Relaxed structures from a DFT study of Ti on In's site in InP (F-43m)

They can include metastable forms and reference structures, such as a clean host or a free molecule. Learned potentials proposed many of the starting structures, and made any amorphous part.

A periodic cell (In127P128Ti, charge +1), relaxed in HSE06:
256
Lattice="-11.8044 11.8044 11.8044 11.8044 -11.8044 11.8044 11.8044 11.8044 -11.8044" pbc="T T T"
In 11.812 8.861 -8.83
P 7.376 7.378 -7.378
P 10.321 10.332 -7.38
In 5.9 5.9 -5.9
In 11.798 5.896 -5.897
In 8.847 8.848 -5.897
In 14.732 8.861 -5.91
In 11.812 11.781 -5.91
In 8.854 14.751 -5.907
P 7.374 4.424 -4.422
P 13.279 4.426 -4.427
P 4.426 7.37 -4.418
P 10.327 7.376 -4.425
P 7.376 10.329 -4.427
P 4.425 13.281 -4.426
In 17.705 2.954 -2.954
In 14.752 5.912 -2.96
In 2.951 11.805 -2.951
In 8.862 11.802 -2.96
In 5.904 14.755 -2.954
In 11.801 2.95 -2.949
In 2.947 5.893 -2.942
In 8.849 5.899 -2.948
In 11.798 8.848 -2.945
In 5.9 8.851 -2.949
In 2.954 17.716 -2.942
P 7.357 1.473 -1.456
P 13.28 1.477 -1.477
P 19.181 1.476 -1.476
P 4.423 4.407 -1.456
P 10.323 4.424 -1.472
P 16.23 4.435 -1.484
P 1.475 7.379 -1.476
P 7.374 7.373 -1.472
P 13.279 7.378 -1.475
P 4.427 10.33 -1.477
P 10.328 10.329 -1.475
P 7.385 13.28 -1.484
P 4.426 16.231 -1.476
P 1.478 19.202 -1.456
In 0.007 0.024 0.008
In 17.701 0.002 -0.001
In 2.927 2.943 0.008
In 8.852 2.947 0.005
In 14.755 2.957 -0.005
In 5.897 5.902 0.005
In 11.801 5.9 0.001
In 2.949 8.858 -0.001
In 8.85 8.851 0.001
In 14.754 8.852 0.005
In 5.907 11.805 -0.005
In 11.802 11.803 0.005
In 2.952 14.751 -0.001
In 0.004 17.708 0.005
P 7.384 -1.473 1.478
P 19.176 -1.476 1.475
P 10.333 1.476 1.475
P 16.228 1.478 1.473
P 22.126 1.473 1.478
P 1.478 4.434 1.478
P 7.357 4.407 1.478
P 13.28 4.428 1.474
P -1.476 7.379 1.475
P 4.427 7.383 1.475
P 10.32 7.37 1.476
P 1.472 10.332 1.473
P 7.378 10.33 1.474
P 13.277 10.327 1.478
P 4.429 13.278 1.473
P 1.475 16.226 1.475
P -1.457 19.202 1.478
P 4.423 19.176 1.478
P 1.559 -1.391 1.56
P 4.342 1.391 1.56
In 0.007 2.943 2.928
In 17.701 2.953 2.95
In -2.942 5.893 2.948
In -0.002 8.858 2.95
In 5.903 14.751 2.95
In 17.701 -2.952 2.952
Ti 2.95 0 2.951
In 8.868 0 2.951
In 14.755 0 2.951
In 20.642 0 2.951
In 5.893 2.943 2.974
In 11.809 2.953 2.952
In 2.95 5.918 2.951
In 8.843 5.893 2.954
In 14.755 5.902 2.951
In 11.799 8.848 2.951
In 5.903 8.858 2.952
In -2.952 11.805 2.951
In 2.951 11.805 2.951
In 8.853 11.805 2.951
In -0.002 14.751 2.952
In -2.943 17.716 2.954
In 2.951 17.692 2.951
P 4.342 -1.391 4.343
P 1.559 1.392 4.343
P 7.358 -4.407 4.423
P 13.28 -4.427 4.428
P 10.333 -1.476 4.427
P 16.228 -1.478 4.429
P 7.384 1.473 4.424
P 13.282 1.478 4.429
P 19.176 1.476 4.427
P -1.457 4.407 4.423
P 4.423 4.434 4.424
P 10.329 4.427 4.427
P 16.229 4.428 4.428
P -4.419 7.37 4.426
P 1.475 7.383 4.427
P 7.377 7.379 4.427
P 13.278 7.377 4.425
P -1.477 10.33 4.428
P 4.429 10.332 4.429
P 10.327 10.328 4.425
P -4.426 13.281 4.425
P 1.472 13.278 4.429
P 7.378 13.279 4.428
P -1.476 16.23 4.427
P 4.427 16.226 4.427
P 1.478 19.175 4.424
In 11.801 -5.899 5.901
In 14.755 -2.956 5.907
In 8.852 -2.946 5.897
In 5.894 0.024 5.894
In 11.809 0.002 5.903
In 17.701 -0.001 5.903
In 2.974 2.943 5.894
In 8.859 2.957 5.907
In 14.755 2.957 5.907
In -5.9 5.9 5.901
In 0.004 5.902 5.897
In 5.907 5.909 5.907
In 11.805 5.905 5.904
In -2.949 8.851 5.901
In 2.952 8.858 5.903
In 8.855 8.855 5.904
In -0.006 11.805 5.907
In 5.907 11.804 5.907
In -2.954 14.755 5.904
In 2.949 14.751 5.903
In 5.897 17.708 5.897
P 7.374 -7.372 7.374
P 13.279 -7.377 7.377
P 4.423 -4.407 7.358
P 10.323 -4.423 7.374
P 1.478 -1.473 7.384
P 7.358 -1.472 7.358
P 13.28 -1.476 7.379
P -1.457 1.473 7.358
P 4.423 1.473 7.384
P 10.329 1.476 7.378
P -4.422 4.424 7.374
P 1.478 4.407 7.358
P 7.379 4.429 7.379
P 13.28 4.435 7.386
P -7.378 7.378 7.377
P -1.473 7.373 7.374
P 4.426 7.379 7.378
P 10.332 7.381 7.383
P -4.427 10.329 7.377
P 1.474 10.33 7.379
P 7.386 10.33 7.386
P -1.485 13.28 7.386
P 4.427 13.279 7.379
In 11.798 -8.848 8.847
In 8.849 -5.899 8.85
In 8.844 0.003 8.844
In -2.948 5.899 8.85
In 2.954 5.893 8.844
In -5.897 8.848 8.847
In 5.897 -2.946 8.852
In 11.801 -2.95 8.85
In 2.95 0 8.868
In 0.004 2.947 8.852
In 5.907 2.957 8.859
In 11.805 2.954 8.856
In 8.856 5.906 8.856
In 0.001 8.851 8.85
In 5.904 8.855 8.856
In 11.809 8.858 8.854
In -2.961 11.802 8.862
In 2.951 11.805 8.853
In 8.862 11.808 8.862
In -5.908 14.751 8.854
P 10.327 -7.376 10.327
P 7.374 -4.423 10.324
P 4.427 -1.476 10.334
P 10.32 -1.475 10.32
P 1.475 1.476 10.334
P 7.377 1.476 10.329
P 13.278 1.475 10.328
P -1.473 4.424 10.324
P 4.426 4.427 10.329
P 10.331 4.432 10.332
P -4.426 7.376 10.327
P 1.475 7.37 10.32
P 7.382 7.381 10.332
P -7.381 10.332 10.322
P -1.475 10.329 10.329
P 4.425 10.328 10.328
P 10.348 10.332 10.348
In 8.847 -8.848 11.799
In 5.901 -5.899 11.802
In 11.799 -5.896 11.799
In 8.85 -2.95 11.802
In 5.903 0.002 11.809
In 11.799 0 11.799
In -2.949 2.95 11.802
In 2.952 2.953 11.809
In 8.855 2.954 11.805
In -5.898 5.896 11.799
In 0 5.9 11.802
In 5.904 5.905 11.805
In -2.946 8.848 11.799
In 2.95 8.848 11.799
In -8.831 8.862 11.812
In 8.854 8.858 11.809
In -5.911 11.781 11.812
In 0.004 11.803 11.803
P 7.376 -7.377 13.28
P 4.427 -4.427 13.281
P 7.378 -1.476 13.281
P -1.477 1.477 13.281
P 4.429 1.478 13.282
P 10.327 1.475 13.279
P -4.427 4.426 13.28
P 1.474 4.428 13.281
P 7.386 4.435 13.28
P -1.475 7.378 13.28
P 4.425 7.377 13.279
P 1.478 10.327 13.277
In -5.911 8.862 14.732
In 5.907 -2.956 14.756
In 2.951 0 14.755
In -0.006 2.957 14.756
In 5.907 2.957 14.755
In -2.961 5.912 14.752
In 2.951 5.902 14.755
In 0.004 8.852 14.754
P 4.429 -1.478 16.228
P 1.472 1.478 16.228
P -1.484 4.435 16.23
P 4.427 4.428 16.23
In 2.952 -2.952 17.701
In -0.002 0.002 17.701
In 5.903 -0.001 17.701
In -2.954 2.954 17.705
In 2.949 2.953 17.701
P 1.475 -1.476 19.177
P -1.476 1.476 19.181
P 4.426 1.476 19.177
In 2.951 0 20.642
P 1.478 1.473 22.126

A periodic cell (In127P128Ti, net moment 1 μB), relaxed in HSE06:
256
Lattice="-11.8044 11.8044 11.8044 11.8044 -11.8044 11.8044 11.8044 11.8044 -11.8044" pbc="T T T"
In 11.807 8.878 -8.878
P 7.377 7.378 -7.378
P 13.277 7.395 -7.395
P 10.33 10.332 -7.383
In 5.902 5.902 -5.902
In 11.805 5.913 -5.913
In 8.855 8.855 -5.907
In 8.854 14.752 -5.908
P 7.378 4.427 -4.426
P 13.278 4.434 -4.434
P 4.425 7.375 -4.425
P 10.329 7.38 -4.429
P 7.378 10.328 -4.429
P 4.428 13.28 -4.429
In 11.805 2.956 -2.955
In 17.704 2.952 -2.951
In 8.854 5.903 -2.953
In 14.754 5.905 -2.953
In 5.902 8.852 -2.952
In 11.804 8.855 -2.952
In 2.952 11.805 -2.952
In 8.852 11.804 -2.952
In 5.902 14.756 -2.952
In 5.903 2.95 -2.95
In 2.951 5.898 -2.947
In 2.949 17.711 -2.949
P 7.381 1.475 -1.475
P 13.278 1.477 -1.477
P 19.177 1.476 -1.477
P 4.425 4.42 -1.472
P 10.33 4.428 -1.477
P 16.228 4.428 -1.477
P 1.476 7.377 -1.474
P 7.377 7.376 -1.476
P 13.279 7.379 -1.476
P 4.427 10.329 -1.476
P 10.328 10.329 -1.476
P 1.476 13.28 -1.475
P 7.377 13.28 -1.476
P 4.426 16.233 -1.476
P 1.475 19.187 -1.472
P 1.446 1.419 -1.417
In 5.904 0 0
In 11.804 0 0
In 17.704 0 0
In 2.947 2.94 -0.002
In 20.661 2.941 0.002
In 8.855 2.952 0
In 14.753 2.952 0
In 0 5.9 0
In 5.901 5.899 0.001
In 11.804 5.904 0
In 17.707 5.899 -0.001
In 2.952 8.853 0
In 8.852 8.853 0
In 0 11.804 0
In 5.902 11.804 0
In 2.952 14.756 0
In 0 17.709 0
P 1.445 -1.418 1.416
P 22.161 1.419 1.417
P 7.381 -1.475 1.476
P 13.278 -1.478 1.478
P 19.177 -1.477 1.477
P 4.432 1.476 1.477
P 10.33 1.477 1.478
P 16.227 1.475 1.475
P 1.475 4.422 1.473
P 7.381 4.428 1.477
P 13.279 4.428 1.477
P 19.184 4.42 1.473
P -1.476 7.376 1.475
P 4.426 7.376 1.476
P 10.329 7.379 1.476
P 1.476 10.328 1.476
P 7.377 10.328 1.476
P -1.477 13.28 1.476
P 4.427 13.28 1.476
P 1.476 16.232 1.475
P -1.475 19.187 1.473
In 5.903 -2.95 2.95
In 2.945 -0.003 2.939
In 20.663 0.003 2.939
In -0.003 2.926 2.926
In 17.705 2.95 2.95
In 2.949 5.898 2.949
In 0 8.852 2.95
In 0 14.756 2.95
In -2.949 17.711 2.95
In 2.951 17.711 2.947
In 11.805 -2.956 2.956
In 17.704 -2.952 2.951
In 8.855 0 2.952
In 14.753 0 2.952
In 5.905 2.952 2.952
In 11.803 2.955 2.956
In 8.854 5.904 2.954
In 14.754 5.903 2.953
In 5.902 8.852 2.953
In 11.804 8.855 2.952
In -2.952 11.804 2.952
In 2.952 11.804 2.952
In 8.852 11.804 2.952
In 5.902 14.757 2.952
P 7.377 -4.427 4.427
P 13.278 -4.434 4.434
P 4.424 -1.472 4.42
P 10.33 -1.477 4.428
P 16.228 -1.477 4.428
P 1.475 1.472 4.421
P 7.381 1.477 4.428
P 13.279 1.477 4.428
P 19.184 1.472 4.42
P -1.472 4.409 4.409
P 4.427 4.426 4.426
P 10.331 4.434 4.434
P 16.231 4.426 4.426
P -4.425 7.374 4.425
P 1.475 7.375 4.425
P 7.379 7.38 4.43
P 13.279 7.38 4.43
P -1.476 10.328 4.426
P 4.428 10.329 4.429
P 10.328 10.33 4.428
P -4.428 13.28 4.429
P 1.475 13.28 4.425
P 7.378 13.281 4.429
P -1.475 16.233 4.425
P 4.425 16.234 4.425
In 5.902 -5.902 5.902
In 11.804 -5.913 5.913
In 8.854 -2.953 5.903
In 14.754 -2.953 5.905
In 2.951 -2.947 5.897
In 0 0 5.9
In 5.901 0.001 5.899
In 11.804 0 5.904
In 17.707 -0.002 5.899
In 2.949 2.949 5.898
In 8.854 2.953 5.905
In 14.754 2.953 5.903
In -5.902 5.902 5.902
In 0 5.891 5.891
In 5.902 5.902 5.903
In 11.804 5.913 5.913
In -2.95 8.851 5.9
In 2.95 8.852 5.902
In 8.854 8.857 5.908
In -5.903 11.803 5.906
In 0 11.804 5.901
In 5.903 11.806 5.906
In -2.95 14.757 5.902
In 2.949 14.758 5.9
P 7.377 -7.378 7.378
P 13.277 -7.394 7.395
P 4.425 -4.425 7.374
P 10.329 -4.429 7.38
P 1.476 -1.475 7.376
P 7.376 -1.476 7.376
P 13.279 -1.476 7.379
P -1.476 1.474 7.376
P 4.426 1.476 7.376
P 10.329 1.476 7.379
P -4.425 4.424 7.374
P 1.475 4.424 7.375
P 7.379 4.43 7.38
P 13.28 4.429 7.38
P -7.377 7.378 7.378
P -1.474 7.37 7.37
P 4.426 7.378 7.378
P 10.331 7.395 7.395
P -4.424 10.327 7.377
P 1.474 10.328 7.376
P 7.379 10.332 7.385
P -7.38 13.277 7.385
P -1.475 13.281 7.376
P 4.423 13.281 7.377
P 10.329 13.277 7.384
In -0.001 8.849 8.849
In 11.807 -8.877 8.877
In 8.855 -5.906 8.855
In 5.902 -2.952 8.852
In 11.804 -2.952 8.855
In 2.952 0 8.853
In 8.852 0 8.853
In 0 2.949 8.852
In 5.902 2.952 8.853
In 11.804 2.952 8.855
In -2.95 5.9 8.851
In 2.95 5.901 8.852
In 8.853 5.907 8.857
In -5.9 8.853 8.853
In 5.9 8.854 8.855
In 11.802 8.877 8.878
In -8.858 11.807 8.866
In -2.949 11.804 8.853
In 2.949 11.804 8.853
In 8.858 11.802 8.865
P 10.33 -7.383 10.332
P 7.378 -4.429 10.328
P 4.427 -1.476 10.329
P 10.328 -1.476 10.329
P 1.476 1.475 10.329
P 7.377 1.476 10.329
P -1.476 4.425 10.328
P 4.427 4.428 10.329
P 10.328 4.428 10.33
P -4.424 7.377 10.328
P 1.474 7.376 10.328
P 7.379 7.384 10.332
P -7.373 10.328 10.328
P -1.474 10.327 10.327
P 4.423 10.329 10.329
P 10.357 10.385 10.387
Ti 11.803 -11.804 11.803
In 2.952 -2.952 11.805
In 8.852 -2.952 11.804
In 0 0 11.805
In 5.902 0 11.805
In -2.952 2.952 11.805
In 2.952 2.951 11.804
In 8.852 2.952 11.805
In -5.904 5.905 11.803
In 0 5.901 11.804
In 5.903 5.905 11.806
In -8.858 8.865 11.807
In -2.949 8.852 11.804
In 2.949 8.852 11.805
In 8.857 8.864 11.803
P 4.428 -4.429 13.28
P 1.476 -1.475 13.281
P 7.377 -1.476 13.281
P -1.477 1.475 13.28
P 4.427 1.476 13.281
P -4.428 4.429 13.28
P 1.475 4.425 13.281
P 7.378 4.428 13.281
P -7.38 7.384 13.277
P -1.475 7.376 13.281
P 4.423 7.376 13.281
In 8.854 -5.907 14.752
In 5.902 -2.952 14.757
In 2.952 0 14.757
In 0 2.95 14.757
In 5.902 2.952 14.757
In -2.95 5.901 14.757
In 2.949 5.9 14.758
P 4.426 -1.476 16.233
P 1.476 1.474 16.233
P -1.475 4.424 16.234
P 4.425 4.425 16.235
In 2.949 -2.949 17.711
In 0 0 17.709
In -2.949 2.949 17.711
In 2.951 2.947 17.712
P 1.475 -1.472 19.188

A periodic cell (In127P128Ti, charge +1), relaxed in DD-r2SCAN (10.3% exact exchange):
256
Lattice="-11.784 11.784 11.784 11.784 -11.784 11.784 11.784 11.784 -11.784" pbc="T T T"
In 11.791 8.845 -8.817
P 7.364 7.365 -7.365
P 10.304 10.314 -7.368
In 5.891 5.89 -5.89
In 11.779 5.886 -5.887
In 8.832 8.833 -5.887
In 14.708 8.845 -5.899
In 11.791 11.763 -5.899
In 8.838 14.726 -5.896
P 7.362 4.416 -4.414
P 13.256 4.418 -4.419
P 4.418 7.357 -4.411
P 10.309 7.364 -4.418
P 7.364 10.311 -4.419
P 4.417 13.258 -4.418
In 14.726 5.901 -2.955
In 8.846 11.781 -2.955
In 11.781 2.945 -2.944
In 17.675 2.948 -2.948
In 2.942 5.883 -2.937
In 8.835 5.889 -2.943
In 5.891 8.836 -2.944
In 11.779 8.833 -2.94
In 2.946 11.784 -2.946
In 5.894 14.729 -2.948
In 2.949 17.685 -2.937
P 7.346 1.471 -1.454
P 13.258 1.474 -1.474
P 19.148 1.473 -1.473
P 4.416 4.4 -1.454
P 10.306 4.416 -1.47
P 16.202 4.427 -1.481
P 1.472 7.366 -1.473
P 7.362 7.36 -1.47
P 13.256 7.365 -1.472
P 4.42 10.312 -1.474
P 10.311 10.311 -1.472
P 7.373 13.257 -1.481
P 4.419 16.202 -1.473
P 1.475 19.168 -1.454
In 0.007 0.021 0.007
In 17.671 0.001 -0.001
In 2.924 2.939 0.007
In 8.837 2.942 0.004
In 14.73 2.951 -0.005
In 5.887 5.892 0.004
In 11.781 5.889 0.001
In 2.944 8.843 -0.001
In 8.835 8.836 0.001
In 14.728 8.837 0.005
In 5.897 11.784 -0.005
In 11.782 11.783 0.005
In 2.947 14.725 -0.001
In 0.004 17.676 0.004
P 7.371 -1.47 1.476
P 19.143 -1.474 1.473
P 10.316 1.473 1.473
P 16.2 1.475 1.471
P 22.088 1.47 1.476
P 1.475 4.425 1.476
P 7.346 4.4 1.475
P 13.258 4.42 1.472
P -1.473 7.366 1.473
P 4.419 7.37 1.473
P 10.302 7.357 1.473
P 1.47 10.314 1.471
P 7.366 10.312 1.472
P 13.254 10.308 1.476
P 4.421 13.254 1.471
P 1.472 16.198 1.473
P 4.416 19.143 1.476
P -1.455 19.168 1.475
P 1.555 -1.391 1.555
P 4.336 1.391 1.555
In 17.671 -2.947 2.947
Ti 2.945 0 2.946
In 8.853 0 2.946
In 14.73 0 2.946
In 20.607 0 2.946
In 0.007 2.939 2.925
In 11.788 2.947 2.947
In 17.671 2.947 2.945
In -2.938 5.883 2.943
In 2.946 5.907 2.946
In 8.829 5.883 2.949
In 14.73 5.892 2.946
In -0.002 8.843 2.945
In 5.893 8.843 2.947
In 11.778 8.833 2.946
In -2.947 11.784 2.946
In 2.946 11.784 2.946
In 8.838 11.784 2.946
In -0.002 14.725 2.947
In 5.893 14.725 2.945
In -2.938 17.685 2.949
In 2.946 17.661 2.946
In 5.884 2.939 2.967
P 4.336 -1.391 4.337
P 1.555 1.391 4.337
P 7.346 -4.4 4.417
P 13.258 -4.42 4.42
P 10.316 -1.474 4.42
P 16.2 -1.476 4.422
P 7.371 1.47 4.416
P 13.259 1.475 4.422
P 19.143 1.473 4.42
P -1.455 4.4 4.417
P 4.416 4.425 4.416
P 10.311 4.419 4.419
P 16.201 4.42 4.42
P -4.411 7.357 4.419
P 1.472 7.37 4.42
P 7.364 7.366 4.419
P 13.255 7.364 4.418
P -1.475 10.312 4.42
P 4.421 10.313 4.422
P 10.309 10.31 4.418
P -4.418 13.258 4.418
P 1.47 13.254 4.422
P 7.366 13.256 4.42
P -1.473 16.202 4.419
P 4.419 16.198 4.42
P 1.475 19.143 4.416
In 11.781 -5.89 5.891
In 14.73 -2.951 5.897
In 8.837 -2.942 5.888
In 5.884 0.021 5.885
In 11.788 0.001 5.893
In 17.671 -0.001 5.893
In 2.967 2.939 5.885
In 8.843 2.951 5.897
In 14.729 2.951 5.897
In -5.89 5.89 5.891
In 0.004 5.892 5.888
In 5.896 5.898 5.897
In 11.784 5.894 5.894
In -2.944 8.836 5.891
In 2.947 8.843 5.893
In 8.84 8.839 5.894
In -0.006 11.784 5.897
In 5.897 11.784 5.897
In -2.949 14.729 5.894
In 2.944 14.725 5.893
In 5.887 17.676 5.888
P 4.416 -4.4 7.346
P 7.346 -1.471 7.346
P -1.455 1.471 7.346
P 1.475 4.4 7.346
P 7.362 -7.361 7.362
P 13.256 -7.365 7.364
P 10.306 -4.416 7.362
P 1.475 -1.47 7.371
P 13.258 -1.474 7.366
P 4.416 1.47 7.371
P 10.311 1.473 7.365
P -4.415 4.416 7.362
P 7.366 4.42 7.366
P 13.257 4.427 7.373
P -7.365 7.365 7.364
P -1.471 7.36 7.362
P 4.419 7.366 7.365
P 10.313 7.368 7.37
P -4.42 10.311 7.364
P 1.471 10.312 7.366
P 7.373 10.311 7.373
P -1.482 13.257 7.373
P 4.42 13.256 7.366
In 11.779 -8.833 8.832
In 8.835 -5.889 8.835
In 5.887 -2.942 8.838
In 11.781 -2.945 8.836
In 8.829 0.003 8.829
In 0.004 2.942 8.838
In 11.784 2.948 8.84
In 5.896 2.951 8.844
In -2.944 5.889 8.835
In 2.949 5.883 8.829
In 8.84 5.895 8.841
In -5.888 8.833 8.832
In 0 8.836 8.836
In 5.894 8.839 8.84
In 11.788 8.842 8.838
In -2.955 11.781 8.847
In 2.946 11.784 8.838
In 8.846 11.787 8.847
In -5.897 14.726 8.838
In 2.946 0 8.853
P 10.309 -7.364 10.31
P 7.362 -4.416 10.307
P 4.419 -1.474 10.316
P 10.302 -1.473 10.303
P 1.472 1.473 10.316
P 7.364 1.473 10.312
P 13.255 1.472 10.31
P -1.471 4.416 10.307
P 4.419 4.419 10.312
P 10.313 4.423 10.314
P -4.418 7.364 10.31
P 1.473 7.357 10.303
P 7.369 7.368 10.314
P -7.368 10.314 10.305
P -1.473 10.311 10.311
P 4.417 10.31 10.31
P 10.329 10.313 10.33
In 8.832 -8.833 11.779
In 5.891 -5.89 11.782
In 11.779 -5.886 11.779
In 8.835 -2.945 11.782
In 5.893 0.001 11.789
In 11.778 0 11.779
In -2.944 2.945 11.782
In 2.947 2.947 11.789
In 8.84 2.948 11.785
In -5.888 5.886 11.779
In 0 5.89 11.782
In 5.894 5.894 11.785
In -8.817 8.845 11.791
In -2.941 8.833 11.779
In 2.945 8.833 11.779
In 8.838 8.842 11.788
In -5.9 11.763 11.791
In 0.004 11.783 11.783
P 7.364 -7.365 13.257
P 4.42 -4.42 13.258
P 7.366 -1.474 13.258
P -1.475 1.474 13.258
P 4.421 1.475 13.26
P 10.309 1.472 13.256
P -4.42 4.418 13.257
P 1.471 4.42 13.258
P 7.373 4.427 13.257
P -1.473 7.365 13.257
P 4.417 7.364 13.256
P 1.475 10.308 13.255
In 5.897 -2.951 14.73
In 2.945 0 14.73
In -0.006 2.951 14.73
In 5.897 2.951 14.73
In -2.955 5.901 14.727
In 2.946 5.892 14.73
In -5.9 8.845 14.709
In 0.004 8.837 14.729
P 4.421 -1.476 16.201
P 1.47 1.475 16.2
P -1.482 4.427 16.203
P 4.42 4.42 16.202
In 2.947 -2.947 17.671
In -0.002 0.001 17.671
In 5.893 -0.001 17.671
In -2.949 2.948 17.675
In 2.944 2.947 17.671
P 1.472 -1.474 19.144
P -1.473 1.473 19.148
P 4.419 1.473 19.144
In 2.946 0 20.607
P 1.475 1.47 22.089
